Relaxed structures: Ag8Cd4Sn4Te15Se

A second Se atom was put on Te sites at different distances from the first, in Se-doped Ag2CdSnTe4. All runs used one cell of 32 atoms, in which the atoms and the lattice relaxed.

Ag8Cd4Sn4Te15Se (Cm), relaxed in HSE06:
{"group": "Cm", "cell": {"a": 27.427, "b": 9.154, "c": 9.125, "beta": 109.31}, "sites": [["Ag", "4b", 0.1244, 0.2519, 0.3727], ["Ag", "4b", 0.1265, 0.2514, 0.8753], ["Ag", "4b", 0.3705, 0.2626, 0.6242], ["Ag", "4b", 0.376, 0.2497, 0.1285], ["Cd", "2a", 0.0004, 0, 0.9988], ["Cd", "2a", 0.2507, 0, 0.7485], ["Cd", "2a", 0.2529, 0.5, 0.261], ["Cd", "2a", 0.4981, 0, 0.4997], ["Se", "2a", 0.3098, 0.5, 0.5711], ["Sn", "2a", 0.0002, 0, 0.5005], ["Sn", "2a", 0.2505, 0, 0.2503], ["Sn", "2a", 0.252, 0.5, 0.7455], ["Sn", "2a", 0.499, 0, 0.9956], ["Te", "2a", 0.0617, 0.5, 0.3051], ["Te", "2a", 0.0638, 0, 0.3191], ["Te", "2a", 0.0638, 0.5, 0.818], ["Te", "2a", 0.0651, 0, 0.8077], ["Te", "2a", 0.3141, 0, 0.0691], ["Te", "2a", 0.3145, 0.5, 0.0564], ["Te", "2a", 0.3149, 0, 0.5571], ["Te", "4b", 0.1877, 0.2575, 0.6836], ["Te", "4b", 0.1878, 0.246, 0.1881], ["Te", "4b", 0.4354, 0.2586, 0.4414], ["Te", "4b", 0.4359, 0.2455, 0.9343]]}

Ag8Cd4Sn4Te15Se (Cm), relaxed in PBEsol:
{"group": "Cm", "cell": {"a": 26.759, "b": 9.111, "c": 9.07, "beta": 109.74}, "sites": [["Ag", "4b", 0.1243, 0.2519, 0.3732], ["Ag", "4b", 0.1266, 0.2515, 0.876], ["Ag", "4b", 0.37, 0.2625, 0.6247], ["Ag", "4b", 0.3761, 0.2492, 0.1296], ["Cd", "2a", 0.0006, 0, 0.9972], ["Cd", "2a", 0.2506, 0, 0.7471], ["Cd", "2a", 0.2537, 0.5, 0.2614], ["Cd", "2a", 0.498, 0, 0.499], ["Se", "2a", 0.3122, 0.5, 0.5688], ["Sn", "2a", 0.0001, 0, 0.4991], ["Sn", "2a", 0.2501, 0, 0.2491], ["Sn", "2a", 0.2524, 0.5, 0.7452], ["Sn", "2a", 0.4987, 0, 0.9947], ["Te", "2a", 0.0635, 0.5, 0.3099], ["Te", "2a", 0.0658, 0, 0.3165], ["Te", "2a", 0.0658, 0.5, 0.8163], ["Te", "2a", 0.0673, 0, 0.812], ["Te", "2a", 0.3158, 0, 0.0669], ["Te", "2a", 0.3167, 0.5, 0.0623], ["Te", "2a", 0.3169, 0, 0.5612], ["Te", "4b", 0.1858, 0.2542, 0.6824], ["Te", "4b", 0.186, 0.2502, 0.1869], ["Te", "4b", 0.4333, 0.2552, 0.4409], ["Te", "4b", 0.4338, 0.2494, 0.9329]]}

Ag8Cd4Sn4Te15Se (Cm), relaxed in r2SCAN:
{"group": "Cm", "cell": {"a": 27.281, "b": 9.16, "c": 9.131, "beta": 109.47}, "sites": [["Ag", "4b", 0.1243, 0.2521, 0.3735], ["Ag", "4b", 0.1267, 0.2514, 0.8765], ["Ag", "4b", 0.3701, 0.2633, 0.6262], ["Ag", "4b", 0.3762, 0.2492, 0.1311], ["Cd", "2a", 0.0005, 0, 0.9968], ["Cd", "2a", 0.2507, 0, 0.7465], ["Cd", "2a", 0.2533, 0.5, 0.2595], ["Cd", "2a", 0.498, 0, 0.4982], ["Se", "2a", 0.3103, 0.5, 0.5691], ["Sn", "2a", 0.0002, 0, 0.499], ["Sn", "2a", 0.2504, 0, 0.249], ["Sn", "2a", 0.2521, 0.5, 0.7445], ["Sn", "2a", 0.4989, 0, 0.994], ["Te", "2a", 0.0622, 0.5, 0.3054], ["Te", "2a", 0.0645, 0, 0.3171], ["Te", "2a", 0.0646, 0.5, 0.8165], ["Te", "2a", 0.0659, 0, 0.8082], ["Te", "2a", 0.3146, 0, 0.0671], ["Te", "2a", 0.3156, 0.5, 0.0572], ["Te", "2a", 0.3158, 0, 0.5575], ["Te", "4b", 0.187, 0.2564, 0.6835], ["Te", "4b", 0.1873, 0.2474, 0.1883], ["Te", "4b", 0.4346, 0.2577, 0.4429], ["Te", "4b", 0.4351, 0.2468, 0.9349]]}

Ag4Cd2Sn2Te7Se (P1), close pair, relaxed in HSE06:
32
Lattice="-6.4355 -6.4352 0.01 -6.4357 6.4354 -0.0099 6.4355 0.0197 -12.9007" pbc="T T T"
Cd -6.414 0.02 -12.897
Sn -3.195 3.214 -12.866
Sn -3.181 -3.153 -12.844
Cd -0.063 -0.026 -12.781
Se -1.732 -1.639 -11.327
Te -4.785 1.656 -11.213
Te 1.632 1.732 -11.211
Te -1.622 4.814 -11.238
Ag -0.127 -3.133 -9.811
Ag -3.252 -0.13 -9.677
Ag 3.176 0.007 -9.677
Ag 0.05 3.335 -9.536
Te -1.571 1.528 -8.154
Te -1.564 -4.851 -8.123
Te 1.518 -1.595 -8.129
Se -4.867 -1.517 -8.009
Cd -3.26 -3.144 -6.511
Sn -6.373 -0.014 -6.529
Sn -0.001 0.004 -6.458
Cd -3.216 3.201 -6.519
Te -7.968 -1.581 -4.885
Te -4.846 -4.837 -4.833
Te -1.58 -1.568 -4.803
Te -4.838 1.554 -4.836
Ag -9.612 0.005 -3.282
Ag -6.413 -3.192 -3.219
Ag -3.22 0.001 -3.17
Ag -6.42 3.205 -3.229
Te -4.746 4.8 -1.656
Te -4.798 -1.639 -1.556
Te -8.058 1.62 -1.614
Te -1.627 1.679 -1.616

Ag4Cd2Sn2Te7Se (P1), close pair, relaxed in PBEsol:
32
Lattice="-6.3944 -6.409 0.0083 -6.3959 6.4104 -0.0104 6.3928 0.0181 -12.5438" pbc="T T T"
Sn -3.153 -3.142 -12.483
Sn -3.168 3.2 -12.517
Cd -0.057 -0.027 -12.4
Se -1.709 -1.595 -10.953
Te -4.778 1.642 -10.852
Te -1.589 4.823 -10.884
Te 1.591 1.713 -10.841
Ag -0.14 -3.114 -9.553
Ag -3.257 -0.135 -9.412
Ag 3.142 -0.003 -9.41
Ag 0.025 3.32 -9.258
Te -1.582 -4.812 -7.958
Te -1.584 1.519 -7.983
Te 1.523 -1.624 -7.95
Se -4.814 -1.546 -7.851
Cd -3.228 -3.124 -6.352
Sn -6.326 -0.013 -6.363
Sn 0.012 0.008 -6.271
Cd -3.183 3.182 -6.344
Te -4.784 -4.781 -4.653
Te -7.941 -1.586 -4.708
Te -4.787 1.571 -4.656
Te -1.59 -1.577 -4.62
Ag -9.561 0.006 -3.193
Ag -6.377 -3.173 -3.134
Ag -3.205 0.001 -3.078
Ag -6.388 3.19 -3.144
Te -4.736 4.79 -1.664
Te -4.791 -1.611 -1.554
Te -7.98 1.581 -1.617
Te -1.591 1.647 -1.622
Cd -12.752 0.004 -0.003

Ag4Cd2Sn2Te7Se (P1), close pair, relaxed in r2SCAN:
32
Lattice="-6.4376 -6.44 0.0087 -6.4377 6.4401 -0.0075 6.4387 0.0161 -12.819" pbc="T T T"
Sn -3.162 -3.159 -12.763
Cd -6.388 0.018 -12.814
Sn -3.175 3.21 -12.781
Cd -0.034 -0.024 -12.679
Se -1.724 -1.62 -11.241
Te -4.786 1.661 -11.115
Te 1.617 1.762 -11.109
Te -1.617 4.845 -11.149
Ag -0.16 -3.145 -9.759
Ag -3.276 -0.15 -9.619
Ag 3.129 -0.002 -9.625
Ag 0.012 3.356 -9.45
Te -1.58 -4.875 -8.103
Te 1.517 -1.634 -8.094
Te -1.574 1.507 -8.128
Se -4.854 -1.539 -7.972
Cd -3.232 -3.148 -6.482
Sn -6.357 -0.012 -6.492
Cd -3.191 3.196 -6.485
Sn 0.02 0.001 -6.413
Te -4.834 -4.815 -4.789
Te -7.974 -1.577 -4.842
Te -1.584 -1.565 -4.752
Te -4.829 1.575 -4.788
Ag -9.629 0.006 -3.267
Ag -6.429 -3.19 -3.198
Ag -6.439 3.206 -3.204
Ag -3.24 -0.002 -3.146
Te -4.748 4.798 -1.667
Te -4.805 -1.645 -1.554
Te -8.047 1.595 -1.616
Te -1.615 1.659 -1.624

Ag4Cd2Sn2Te7Se (Cm), middle pair, relaxed in HSE06:
{"group": "Cm", "cell": {"a": 27.354, "b": 9.131, "c": 9.07, "beta": 109.36}, "sites": [["Ag", "4b", 0.1198, 0.2646, 0.3645], ["Ag", "4b", 0.1276, 0.251, 0.8739], ["Ag", "4b", 0.372, 0.2612, 0.6267], ["Ag", "4b", 0.3753, 0.2478, 0.1294], ["Cd", "2a", 0.0011, 0.5, 0.4945], ["Cd", "2a", 0.0012, 0, 0.0017], ["Cd", "2a", 0.2488, 0, 0.7452], ["Cd", "2a", 0.2534, 0.5, 0.2634], ["Se", "2a", 0.0581, 0.5, 0.2964], ["Se", "2a", 0.3113, 0.5, 0.5736], ["Sn", "2a", 0.0007, 0, 0.5011], ["Sn", "2a", 0.001, 0.5, 0.0042], ["Sn", "2a", 0.2494, 0, 0.2525], ["Sn", "2a", 0.2522, 0.5, 0.7455], ["Te", "2a", 0.0649, 0.5, 0.8209], ["Te", "2a", 0.0653, 0, 0.3222], ["Te", "2a", 0.0657, 0, 0.8096], ["Te", "2a", 0.3123, 0, 0.0677], ["Te", "2a", 0.3148, 0.5, 0.0579], ["Te", "2a", 0.3152, 0, 0.5594], ["Te", "4b", 0.1866, 0.2597, 0.6764], ["Te", "4b", 0.1872, 0.2479, 0.1891], ["Te", "4b", 0.4368, 0.2562, 0.4424], ["Te", "4b", 0.4371, 0.2444, 0.9396]]}

Ag4Cd2Sn2Te7Se (Cm), middle pair, relaxed in PBEsol:
{"group": "Cm", "cell": {"a": 26.682, "b": 9.092, "c": 9.014, "beta": 109.74}, "sites": [["Ag", "4b", 0.1193, 0.2645, 0.3637], ["Ag", "4b", 0.1278, 0.2507, 0.8738], ["Ag", "4b", 0.3717, 0.261, 0.6268], ["Ag", "4b", 0.3753, 0.2473, 0.1299], ["Cd", "2a", 0.0012, 0, 0.0014], ["Cd", "2a", 0.0016, 0.5, 0.4948], ["Cd", "2a", 0.2484, 0, 0.7438], ["Cd", "2a", 0.2542, 0.5, 0.2653], ["Se", "2a", 0.0602, 0.5, 0.3025], ["Se", "2a", 0.314, 0.5, 0.573], ["Sn", "2a", 0.0003, 0, 0.5003], ["Sn", "2a", 0.0012, 0.5, 0.0042], ["Sn", "2a", 0.2488, 0, 0.2518], ["Sn", "2a", 0.2525, 0.5, 0.7463], ["Te", "2a", 0.067, 0.5, 0.8191], ["Te", "2a", 0.0673, 0, 0.3209], ["Te", "2a", 0.0677, 0, 0.8143], ["Te", "2a", 0.3138, 0, 0.0654], ["Te", "2a", 0.317, 0.5, 0.0648], ["Te", "2a", 0.3171, 0, 0.5638], ["Te", "4b", 0.1845, 0.2568, 0.6736], ["Te", "4b", 0.1853, 0.2522, 0.1874], ["Te", "4b", 0.4348, 0.2524, 0.4414], ["Te", "4b", 0.4351, 0.2479, 0.9376]]}

Ag4Cd2Sn2Te7Se (Cm), middle pair, relaxed in r2SCAN:
{"group": "Cm", "cell": {"a": 27.207, "b": 9.133, "c": 9.076, "beta": 109.48}, "sites": [["Ag", "4b", 0.1194, 0.2656, 0.3623], ["Ag", "4b", 0.128, 0.2506, 0.8729], ["Ag", "4b", 0.3717, 0.2618, 0.6276], ["Ag", "4b", 0.3754, 0.2471, 0.1309], ["Cd", "2a", 0.0013, 0, 0.0021], ["Cd", "2a", 0.0013, 0.5, 0.4952], ["Cd", "2a", 0.2485, 0, 0.7444], ["Cd", "2a", 0.2538, 0.5, 0.264], ["Se", "2a", 0.0583, 0.5, 0.2977], ["Se", "2a", 0.312, 0.5, 0.5736], ["Sn", "2a", 0.0007, 0, 0.5012], ["Sn", "2a", 0.0009, 0.5, 0.0036], ["Sn", "2a", 0.2493, 0, 0.2527], ["Sn", "2a", 0.2523, 0.5, 0.7461], ["Te", "2a", 0.0659, 0.5, 0.8209], ["Te", "2a", 0.0662, 0, 0.3223], ["Te", "2a", 0.0664, 0, 0.8115], ["Te", "2a", 0.3126, 0, 0.0667], ["Te", "2a", 0.3158, 0.5, 0.0603], ["Te", "2a", 0.316, 0, 0.5611], ["Te", "4b", 0.1858, 0.259, 0.6739], ["Te", "4b", 0.1866, 0.2495, 0.1879], ["Te", "4b", 0.4361, 0.2551, 0.4432], ["Te", "4b", 0.4364, 0.2456, 0.9395]]}

Ag4Cd2Sn2Te7Se (Cm), far pair, relaxed in HSE06:
{"group": "Cm", "cell": {"a": 27.316, "b": 9.13, "c": 9.073, "beta": 109.16}, "sites": [["Ag", "4b", 0.1219, 0.264, 0.8741], ["Ag", "4b", 0.1255, 0.2514, 0.3761], ["Ag", "4b", 0.37, 0.2609, 0.6216], ["Ag", "4b", 0.3776, 0.2483, 0.1286], ["Cd", "2a", 0.0011, 0, 0.9974], ["Cd", "2a", 0.0011, 0.5, 0.5108], ["Cd", "2a", 0.2488, 0, 0.7485], ["Cd", "2a", 0.2534, 0.5, 0.2599], ["Se", "2a", 0.06, 0.5, 0.8195], ["Se", "2a", 0.3101, 0.5, 0.5703], ["Sn", "2a", 0.0006, 0, 0.5008], ["Sn", "2a", 0.001, 0.5, 0.9917], ["Sn", "2a", 0.2495, 0, 0.2461], ["Sn", "2a", 0.2522, 0.5, 0.7461], ["Te", "2a", 0.0628, 0.5, 0.3046], ["Te", "2a", 0.0644, 0, 0.3183], ["Te", "2a", 0.0664, 0, 0.8076], ["Te", "2a", 0.3131, 0, 0.5551], ["Te", "2a", 0.3144, 0, 0.0675], ["Te", "2a", 0.3161, 0.5, 0.057], ["Te", "4b", 0.1866, 0.2597, 0.6887], ["Te", "4b", 0.1872, 0.2479, 0.1858], ["Te", "4b", 0.4367, 0.2563, 0.4429], ["Te", "4b", 0.437, 0.2444, 0.9314]]}

Ag4Cd2Sn2Te7Se (Cm), far pair, relaxed in PBEsol:
{"group": "Cm", "cell": {"a": 26.646, "b": 9.093, "c": 9.016, "beta": 109.59}, "sites": [["Ag", "4b", 0.1215, 0.2638, 0.8753], ["Ag", "4b", 0.1254, 0.2511, 0.3774], ["Ag", "4b", 0.3694, 0.2606, 0.6225], ["Ag", "4b", 0.3777, 0.2478, 0.1301], ["Cd", "2a", 0.001, 0, 0.9949], ["Cd", "2a", 0.0016, 0.5, 0.5107], ["Cd", "2a", 0.2484, 0, 0.747], ["Cd", "2a", 0.2543, 0.5, 0.2591], ["Se", "2a", 0.0625, 0.5, 0.8174], ["Se", "2a", 0.3125, 0.5, 0.5674], ["Sn", "2a", 0.0003, 0, 0.4986], ["Sn", "2a", 0.0012, 0.5, 0.9908], ["Sn", "2a", 0.2489, 0, 0.2444], ["Sn", "2a", 0.2525, 0.5, 0.7449], ["Te", "2a", 0.0648, 0.5, 0.3101], ["Te", "2a", 0.0662, 0, 0.3152], ["Te", "2a", 0.0686, 0, 0.8107], ["Te", "2a", 0.3148, 0, 0.559], ["Te", "2a", 0.3162, 0, 0.0654], ["Te", "2a", 0.3186, 0.5, 0.062], ["Te", "4b", 0.1846, 0.2568, 0.6885], ["Te", "4b", 0.1853, 0.2522, 0.1847], ["Te", "4b", 0.4348, 0.2525, 0.4427], ["Te", "4b", 0.4351, 0.2477, 0.9301]]}

Ag4Cd2Sn2Te7Se (Cm), far pair, relaxed in r2SCAN:
{"group": "Cm", "cell": {"a": 27.172, "b": 9.137, "c": 9.076, "beta": 109.34}, "sites": [["Ag", "4b", 0.1216, 0.2646, 0.8772], ["Ag", "4b", 0.1256, 0.2511, 0.3792], ["Ag", "4b", 0.3695, 0.2612, 0.6242], ["Ag", "4b", 0.3778, 0.2477, 0.132], ["Cd", "2a", 0.0011, 0, 0.9937], ["Cd", "2a", 0.0013, 0.5, 0.5079], ["Cd", "2a", 0.2485, 0, 0.7452], ["Cd", "2a", 0.2539, 0.5, 0.2568], ["Se", "2a", 0.0606, 0.5, 0.8167], ["Se", "2a", 0.3107, 0.5, 0.5672], ["Sn", "2a", 0.0007, 0, 0.4983], ["Sn", "2a", 0.001, 0.5, 0.9893], ["Sn", "2a", 0.2493, 0, 0.2434], ["Sn", "2a", 0.2523, 0.5, 0.7438], ["Te", "2a", 0.0637, 0.5, 0.3044], ["Te", "2a", 0.065, 0, 0.3151], ["Te", "2a", 0.0675, 0, 0.807], ["Te", "2a", 0.3138, 0, 0.5546], ["Te", "2a", 0.315, 0, 0.0647], ["Te", "2a", 0.3173, 0.5, 0.0568], ["Te", "4b", 0.1859, 0.259, 0.6906], ["Te", "4b", 0.1866, 0.2496, 0.187], ["Te", "4b", 0.4361, 0.2552, 0.445], ["Te", "4b", 0.4362, 0.2455, 0.9323]]}
